Relaxed crystal structures

NiSBr (Pmmn), relaxed in r2SCAN+rVV10:
{"group": "Pmmn", "origin": 2, "cell": {"a": 3.345, "b": 4.759, "c": 7.497}, "sites": [["Ni", "2a", 0.25, 0.25, 0.117], ["S", "2b", 0.25, 0.75, 0.0808], ["Br", "2b", 0.25, 0.75, 0.6545]]}

NbSBr (F-43m), relaxed in r2SCAN+rVV10:
{"group": "F-43m", "cell": {"a": 10.254}, "sites": [["Nb", "16e", 0.6009, 0.6009, 0.6009], ["S", "16e", 0.3699, 0.3699, 0.3699], ["Br", "16e", 0.8727, 0.8727, 0.8727]]}

YFeBr (P-3m1), no spin, relaxed in r2SCAN+rVV10:
{"group": "P-3m1", "cell": {"a": 3.803, "c": 10.987}, "sites": [["Y", "2c", 0, 0, 0.1798], ["Fe", "2d", "1/3", "2/3", -0.0089], ["Br", "2d", "1/3", "2/3", 0.355]]}

YFeBr (P-3m1), relaxed in r2SCAN+rVV10:
{"group": "P-3m1", "cell": {"a": 3.861, "c": 10.955}, "sites": [["Y", "2c", 0, 0, 0.1817], ["Fe", "2d", "1/3", "2/3", -0.0054], ["Br", "2d", "1/3", "2/3", 0.3552]]}

LaFeBr (P-3m1), relaxed in r2SCAN+rVV10:
{"group": "P-3m1", "cell": {"a": 4.112, "c": 11.164}, "sites": [["La", "2c", 0, 0, 0.1863], ["Fe", "2d", "1/3", "2/3", -0.0041], ["Br", "2d", "1/3", "2/3", 0.3622]]}

YMnBr (P-3m1), relaxed in r2SCAN+rVV10:
{"group": "P-3m1", "cell": {"a": 3.937, "c": 11.2}, "sites": [["Y", "2c", 0, 0, 0.1954], ["Mn", "2d", "1/3", "2/3", -0.0104], ["Br", "2d", "1/3", "2/3", 0.3599]]}

LaCoBr (P-3m1), relaxed in r2SCAN:
{"group": "P-3m1", "cell": {"a": 4.103, "c": 11.428}, "sites": [["La", "2c", 0, 0, 0.1769], ["Co", "2d", "1/3", "2/3", -0.0086], ["Br", "2d", "1/3", "2/3", 0.3516]]}

FeScBr (P4/nmm), relaxed in r2SCAN+rVV10:
{"group": "P4/nmm", "origin": 2, "cell": {"a": 3.397, "c": 10.595}, "sites": [["Fe", "2a", 0.75, 0.25, 0], ["Sc", "2c", 0.25, 0.25, 0.2065], ["Br", "2c", 0.25, 0.25, 0.6447]]}

AcCoBr (P-3m1), relaxed in r2SCAN+rVV10:
{"group": "P-3m1", "cell": {"a": 4.18, "c": 11.414}, "sites": [["Ac", "2c", 0, 0, 0.1833], ["Co", "2d", "1/3", "2/3", -0.0052], ["Br", "2d", "1/3", "2/3", 0.3662]]}

TiSBr (P21/m), relaxed in r2SCAN:
{"group": "P2_1/m", "cell": {"a": 4.891, "b": 3.545, "c": 7.999, "beta": 90.32}, "sites": [["Ti", "2e", 0.2289, 0.25, 0.0999], ["S", "2e", 0.7418, 0.25, 0.1094], ["Br", "2e", 0.7513, 0.25, 0.6624]]}

VSBr (Pmmn), relaxed in r2SCAN:
{"group": "Pmmn", "origin": 2, "cell": {"a": 3.481, "b": 4.885, "c": 8.358}, "sites": [["V", "2a", 0.25, 0.25, 0.1203], ["S", "2b", 0.25, 0.75, 0.0785], ["Br", "2b", 0.25, 0.75, 0.6582]]}

TiSeBr (Pm), relaxed in r2SCAN:
{"group": "Pm", "cell": {"a": 6.306, "b": 3.668, "c": 6.534, "beta": 90.76}, "sites": [["Ti", "1a", 0, 0, 0], ["Ti", "1b", 0.4501, 0.5, 0.005], ["Se", "1a", 0.3145, 0, 0.7729], ["Se", "1b", 0.8104, 0.5, 0.8075], ["Br", "1a", 0.639, 0, 0.2514], ["Br", "1b", 0.1395, 0.5, 0.2701]]}

TiTeBr (Pm), relaxed in r2SCAN:
{"group": "Pm", "cell": {"a": 6.512, "b": 3.782, "c": 6.971, "beta": 90.25}, "sites": [["Ti", "1a", 0, 0, 0], ["Ti", "1b", 0.4349, 0.5, 0.9994], ["Te", "1a", 0.3056, 0, 0.7416], ["Te", "1b", 0.8006, 0.5, 0.7825], ["Br", "1a", 0.6249, 0, 0.2172], ["Br", "1b", 0.127, 0.5, 0.2473]]}

TiSBr (P3m1), relaxed in r2SCAN+rVV10:
{"group": "P3m1", "cell": {"a": 3.543, "c": 6.064}, "sites": [["Ti", "1a", 0, 0, 0], ["S", "1b", "1/3", "2/3", 0.206], ["Br", "1c", "2/3", "1/3", 0.7159]]}
